Relaxed surfaces of Pd3Bi4 (C2/m)

Miller indices refer to the conventional cell with roughly a = 13.4 Å, b = 4.5 Å, c = 5.7 Å, beta = 105.0°. A slab's termination, or an adsorbate's site, needn't be the most stable one. Unless it was free, the lattice is the bulk crystal's, which may come from another functional.

A (20-1) slab (8 Bi and 6 Pd atoms), relaxed in r2SCAN:
14
Lattice="4.3984 0 0 2.1992 7.5317 0 0 0 24.1744" pbc="T T F"
Bi 4.398 7.371 7.639
Bi 2.199 4.899 8.553
Pd 4.398 0.23 9.264
Pd 4.398 3.193 9.593
Pd 4.398 6.062 10.162
Bi 2.199 1.66 10.308
Bi 2.199 6.557 11.942
Bi 4.398 4.094 12.232
Bi 2.199 1.458 13.866
Pd 2.199 4.588 14.012
Pd 2.199 7.458 14.582
Pd 4.398 2.889 14.91
Bi 4.398 5.752 15.622
Bi 2.199 3.28 16.535

A (20-1) slab with H added as an adsorbate (16 Bi, 1 H and 12 Pd atoms), relaxed in r2SCAN with the first 14 atoms held:
29
Lattice="2.1992 7.5317 0 -8.7968 0 0 0 0 24.1744" pbc="T T F"
Bi -4.398 7.371 6.389
Bi 0 7.371 6.389
Bi -6.598 4.899 7.303
Bi -2.199 4.899 7.303
Pd -4.398 0.23 8.014
Pd 0 0.23 8.014
Pd -4.398 3.193 8.343
Pd 0 3.193 8.343
Pd -4.398 6.062 8.912
Pd 0 6.062 8.912
Bi -6.598 1.66 9.058
Bi -2.199 1.66 9.058
Bi -6.598 6.557 10.692
Bi -2.199 6.557 10.692
Bi -4.386 4.071 10.974
Bi -0.001 4.088 10.983
Bi -6.616 1.517 12.556
Bi -2.153 1.52 12.55
Pd -6.544 4.529 12.734
Pd -2.24 4.559 12.746
Pd -6.579 7.468 13.293
Pd -2.19 7.492 13.34
Pd 0.006 2.907 13.678
Pd -4.382 2.786 13.884
Bi -4.41 5.736 14.407
Bi 0.041 5.776 14.412
H -4.377 1.2 14.551
Bi -6.66 3.511 15.379
Bi -2.11 3.542 15.374

A (20-1) slab with CO added as an adsorbate (16 Bi, 1 C, 1 O and 12 Pd atoms), relaxed in r2SCAN with the first 14 atoms held:
30
Lattice="2.1992 7.5317 0 -8.7968 0 0 0 0 24.1744" pbc="T T F"
Bi -4.398 7.371 6.389
Bi 0 7.371 6.389
Bi -6.598 4.899 7.303
Bi -2.199 4.899 7.303
Pd -4.398 0.23 8.014
Pd 0 0.23 8.014
Pd -4.398 3.193 8.343
Pd 0 3.193 8.343
Pd -4.398 6.062 8.912
Pd 0 6.062 8.912
Bi -6.598 1.66 9.058
Bi -2.199 1.66 9.058
Bi -6.598 6.557 10.692
Bi -2.199 6.557 10.692
Bi -4.379 4.069 10.973
Bi -0.007 4.092 10.992
Bi -6.657 1.557 12.507
Bi -2.124 1.558 12.507
Pd -6.509 4.499 12.757
Pd -2.277 4.566 12.785
Pd -6.578 7.483 13.276
Pd -4.406 0.003 13.362
Pd -0.008 2.916 13.694
Pd -4.382 2.706 14.076
Bi -4.448 5.733 14.414
Bi 0.086 5.791 14.376
C -4.382 0.993 15.134
Bi -6.725 3.563 15.444
Bi -2.076 3.656 15.433
O -4.376 0.67 16.254

A (20-1) slab with CO added as an adsorbate (16 Bi, 1 C, 1 O and 12 Pd atoms), relaxed in r2SCAN with the first 14 atoms held:
30
Lattice="2.1992 7.5317 0 -8.7968 0 0 0 0 24.1744" pbc="T T F"
Bi -4.398 7.371 6.389
Bi 0 7.371 6.389
Bi -6.598 4.899 7.303
Bi -2.199 4.899 7.303
Pd -4.398 0.23 8.014
Pd 0 0.23 8.014
Pd -4.398 3.193 8.343
Pd 0 3.193 8.343
Pd -4.398 6.062 8.912
Pd 0 6.062 8.912
Bi -6.598 1.66 9.058
Bi -2.199 1.66 9.058
Bi -6.598 6.557 10.692
Bi -2.199 6.557 10.692
Bi -4.433 4.062 10.965
Bi 0.027 4.071 10.96
Bi -2.195 1.411 12.547
Bi -6.596 1.4 12.579
Pd -2.209 4.453 12.647
Pd -6.594 4.586 12.739
Pd -2.194 7.372 13.326
Pd -4.408 2.791 13.574
Pd 0.012 2.879 13.591
Pd -6.594 7.381 13.558
Bi -4.218 5.552 14.448
Bi -0.178 5.597 14.429
Bi -6.568 3.305 15.238
Bi -2.221 3.151 15.286
C 0.011 0.077 15.484
O 0.045 0.275 16.611

A (20-1) slab (16 Bi and 12 Pd atoms), relaxed in r2SCAN with the first 14 atoms held:
28
Lattice="2.1992 7.5317 0 -8.7968 0 0 0 0 24.1744" pbc="T T F"
Bi -4.398 7.371 6.389
Bi 0 7.371 6.389
Bi -6.598 4.899 7.303
Bi -2.199 4.899 7.303
Pd -4.398 0.23 8.014
Pd 0 0.23 8.014
Pd -4.398 3.193 8.343
Pd 0 3.193 8.343
Pd -4.398 6.062 8.912
Pd 0 6.062 8.912
Bi -6.598 1.66 9.058
Bi -2.199 1.66 9.058
Bi -6.598 6.557 10.692
Bi -2.199 6.557 10.692
Bi -4.402 4.091 10.981
Bi -0.003 4.093 10.98
Bi -6.592 1.465 12.629
Bi -2.207 1.46 12.633
Pd -6.597 4.578 12.758
Pd -2.207 4.577 12.755
Pd -6.598 7.459 13.323
Pd -2.2 7.452 13.332
Pd -0.002 2.891 13.648
Pd -4.401 2.901 13.683
Bi -4.411 5.747 14.378
Bi -0.003 5.744 14.385
Bi -6.612 3.288 15.299
Bi -2.185 3.292 15.29
